Relaxed structures from a DFT study of NH2 adsorbed on Si-terminated tetragonal MoSi2(112)

They can include metastable forms and reference structures, such as a clean host or a free molecule. Learned potentials proposed many of the starting structures, and made any amorphous part.

A slab (H2Mo24NSi60), relaxed in rev-vdW-DF2 with the first 48 atoms held:
87
Lattice="12.8556 0 0 -3.222 9.6417 0 0 0 25" pbc="T T F"
Si 3.178 3.18 6
Si 9.606 3.18 6
Si -0.039 6.394 6
Si 6.389 6.394 6
Si 3.172 9.608 6
Si 9.6 9.608 6
Si 5.609 2.397 6.673
Si 12.036 2.397 6.673
Si 2.392 5.611 6.673
Si 8.82 5.611 6.673
Si -0.825 8.825 6.673
Si 5.603 8.825 6.673
Mo 1.581 1.583 7.321
Mo 8.009 1.583 7.321
Mo 4.793 4.797 7.321
Mo 11.22 4.797 7.321
Mo 1.576 8.011 7.321
Mo 8.004 8.011 7.321
Si 3.982 0.769 7.968
Si 10.41 0.769 7.968
Si 0.765 3.983 7.968
Si 7.193 3.983 7.968
Si 3.977 7.197 7.968
Si 10.404 7.197 7.968
Si 3.196 3.199 8.641
Si 9.624 3.199 8.641
Si -0.02 6.413 8.641
Si 6.407 6.413 8.641
Si 3.191 9.627 8.641
Si 9.619 9.627 8.641
Mo 5.597 2.385 9.289
Mo 12.024 2.385 9.289
Mo 2.38 5.599 9.289
Mo 8.808 5.599 9.289
Mo -0.836 8.813 9.289
Mo 5.591 8.813 9.289
Si 1.57 1.571 9.937
Si 7.997 1.571 9.937
Si 4.781 4.785 9.937
Si 11.209 4.785 9.937
Si 1.564 7.999 9.937
Si 7.992 7.999 9.937
Si 4 0.787 10.609
Si 10.428 0.787 10.609
Si 0.784 4.001 10.609
Si 7.212 4.001 10.609
Si 3.995 7.215 10.609
Si 10.423 7.215 10.609
Mo 3.19 3.192 11.26
Mo 9.613 3.194 11.258
Mo -0.026 6.403 11.262
Mo 6.397 6.403 11.253
Mo 3.183 9.615 11.257
Mo 9.618 9.615 11.255
Si 5.609 2.404 11.846
Si 12.042 2.405 11.843
Si 2.39 5.62 11.847
Si 8.818 5.621 11.843
Si -0.828 8.833 11.846
Si 5.612 8.828 11.852
Si 1.586 1.572 12.737
Si 8.024 1.558 12.747
Si 4.808 4.785 12.725
Si 11.223 4.785 12.734
Si 1.585 7.996 12.725
Si 7.995 8.002 12.779
Mo 4.024 0.806 13.164
Mo 10.448 0.798 13.153
Mo 0.808 4.022 13.174
Mo 7.235 4.021 13.168
Mo -2.411 7.233 13.165
Mo 4.025 7.242 13.179
Si 6.417 6.388 13.839
Si 3.209 9.563 13.849
Si 3.223 3.143 13.856
Si 9.638 3.151 13.857
Si 0 6.361 13.86
Si 9.633 9.583 13.857
Si -0.676 2.33 14.306
Si 5.85 2.276 14.313
Si 2.636 5.51 14.311
Si 8.976 5.558 14.314
Si -0.615 8.729 14.315
Si 5.797 8.789 14.487
N 5.751 8.823 16.206
H 6.284 9.496 16.748
H 5.166 8.213 16.771

A slab (H2Mo24NSi60), relaxed in rev-vdW-DF2 with the first 48 atoms held:
87
Lattice="12.8556 0 0 -3.222 9.6417 0 0 0 25" pbc="T T F"
Si 3.178 3.18 6
Si 9.606 3.18 6
Si -0.039 6.394 6
Si 6.389 6.394 6
Si 3.172 9.608 6
Si 9.6 9.608 6
Si 5.609 2.397 6.673
Si 12.036 2.397 6.673
Si 2.392 5.611 6.673
Si 8.82 5.611 6.673
Si -0.825 8.825 6.673
Si 5.603 8.825 6.673
Mo 1.581 1.583 7.321
Mo 8.009 1.583 7.321
Mo 4.793 4.797 7.321
Mo 11.22 4.797 7.321
Mo 1.576 8.011 7.321
Mo 8.004 8.011 7.321
Si 3.982 0.769 7.968
Si 10.41 0.769 7.968
Si 0.765 3.983 7.968
Si 7.193 3.983 7.968
Si 3.977 7.197 7.968
Si 10.404 7.197 7.968
Si 3.196 3.199 8.641
Si 9.624 3.199 8.641
Si -0.02 6.413 8.641
Si 6.407 6.413 8.641
Si 3.191 9.627 8.641
Si 9.619 9.627 8.641
Mo 5.597 2.385 9.289
Mo 12.024 2.385 9.289
Mo 2.38 5.599 9.289
Mo 8.808 5.599 9.289
Mo -0.836 8.813 9.289
Mo 5.591 8.813 9.289
Si 1.57 1.571 9.937
Si 7.997 1.571 9.937
Si 4.781 4.785 9.937
Si 11.209 4.785 9.937
Si 1.564 7.999 9.937
Si 7.992 7.999 9.937
Si 4 0.787 10.609
Si 10.428 0.787 10.609
Si 0.784 4.001 10.609
Si 7.212 4.001 10.609
Si 3.995 7.215 10.609
Si 10.423 7.215 10.609
Mo 3.18 3.191 11.273
Mo 9.617 3.186 11.262
Mo -0.022 6.391 11.268
Mo 6.399 6.402 11.262
Mo 3.182 9.617 11.263
Mo 9.613 9.625 11.282
Si 12.02 2.431 11.827
Si 5.6 8.831 11.848
Si 5.611 2.403 11.856
Si 2.385 5.608 11.871
Si 8.831 5.608 11.856
Si -0.821 8.828 11.861
Si 1.603 1.565 12.715
Si 8.019 1.572 12.73
Si 4.816 4.792 12.718
Si 1.601 8 12.719
Si 8.001 7.981 12.703
Si 11.225 4.768 12.757
Mo 4.028 0.812 13.175
Mo 10.444 0.805 13.165
Mo 0.812 4.03 13.209
Mo 7.239 4.027 13.169
Mo -2.398 7.226 13.171
Mo 4.031 7.245 13.165
Si 0.027 6.375 13.839
Si 3.25 3.155 13.856
Si 9.655 3.154 13.866
Si 6.439 6.373 13.863
Si 9.634 9.478 13.872
Si 3.222 9.575 13.863
Si -0.493 2.079 14.232
Si 5.864 2.288 14.339
Si 5.818 8.739 14.325
Si 2.704 5.505 14.369
Si 9.006 5.536 14.35
Si -0.535 8.688 14.35
N 0.133 3.25 15.408
H -0.518 3.884 15.877
H 0.905 2.991 16.026

A slab (H2Mo24NSi60), relaxed in rev-vdW-DF2 with the first 48 atoms held:
87
Lattice="12.8556 0 0 -3.222 9.6417 0 0 0 25" pbc="T T F"
Si 3.178 3.18 6
Si 9.606 3.18 6
Si -0.039 6.394 6
Si 6.389 6.394 6
Si 3.172 9.608 6
Si 9.6 9.608 6
Si 5.609 2.397 6.673
Si 12.036 2.397 6.673
Si 2.392 5.611 6.673
Si 8.82 5.611 6.673
Si -0.825 8.825 6.673
Si 5.603 8.825 6.673
Mo 1.581 1.583 7.321
Mo 8.009 1.583 7.321
Mo 4.793 4.797 7.321
Mo 11.22 4.797 7.321
Mo 1.576 8.011 7.321
Mo 8.004 8.011 7.321
Si 3.982 0.769 7.968
Si 10.41 0.769 7.968
Si 0.765 3.983 7.968
Si 7.193 3.983 7.968
Si 3.977 7.197 7.968
Si 10.404 7.197 7.968
Si 3.196 3.199 8.641
Si 9.624 3.199 8.641
Si -0.02 6.413 8.641
Si 6.407 6.413 8.641
Si 3.191 9.627 8.641
Si 9.619 9.627 8.641
Mo 5.597 2.385 9.289
Mo 12.024 2.385 9.289
Mo 2.38 5.599 9.289
Mo 8.808 5.599 9.289
Mo -0.836 8.813 9.289
Mo 5.591 8.813 9.289
Si 1.57 1.571 9.937
Si 7.997 1.571 9.937
Si 4.781 4.785 9.937
Si 11.209 4.785 9.937
Si 1.564 7.999 9.937
Si 7.992 7.999 9.937
Si 4 0.787 10.609
Si 10.428 0.787 10.609
Si 0.784 4.001 10.609
Si 7.212 4.001 10.609
Si 3.995 7.215 10.609
Si 10.423 7.215 10.609
Mo 3.189 3.187 11.257
Mo 9.623 3.188 11.256
Mo -0.026 6.406 11.26
Mo 6.397 6.408 11.258
Mo 3.181 9.617 11.254
Mo 9.613 9.617 11.261
Si 12.032 2.406 11.846
Si 2.392 5.618 11.846
Si 8.825 5.618 11.843
Si -0.826 8.834 11.847
Si 5.601 8.836 11.843
Si 5.617 2.4 11.853
Si 1.591 1.568 12.724
Si 4.808 4.771 12.746
Si 11.226 4.785 12.737
Si 1.591 7.998 12.726
Si 8.007 7.998 12.731
Si 8.001 1.574 12.779
Mo 4.03 0.814 13.178
Mo 10.45 0.805 13.165
Mo 0.808 4.02 13.164
Mo 7.231 4.013 13.153
Mo -2.409 7.236 13.174
Mo 4.019 7.235 13.168
Si 3.215 3.134 13.85
Si 3.201 9.6 13.84
Si 9.639 3.155 13.857
Si 0.006 6.357 13.857
Si 6.422 6.362 13.857
Si 9.639 9.574 13.86
Si -0.606 2.299 14.315
Si 2.638 5.487 14.312
Si 8.966 5.542 14.306
Si -0.582 8.724 14.311
Si 5.769 8.764 14.313
Si 5.809 2.354 14.488
N 5.758 2.393 16.206
H 6.298 3.061 16.748
H 5.176 1.781 16.772
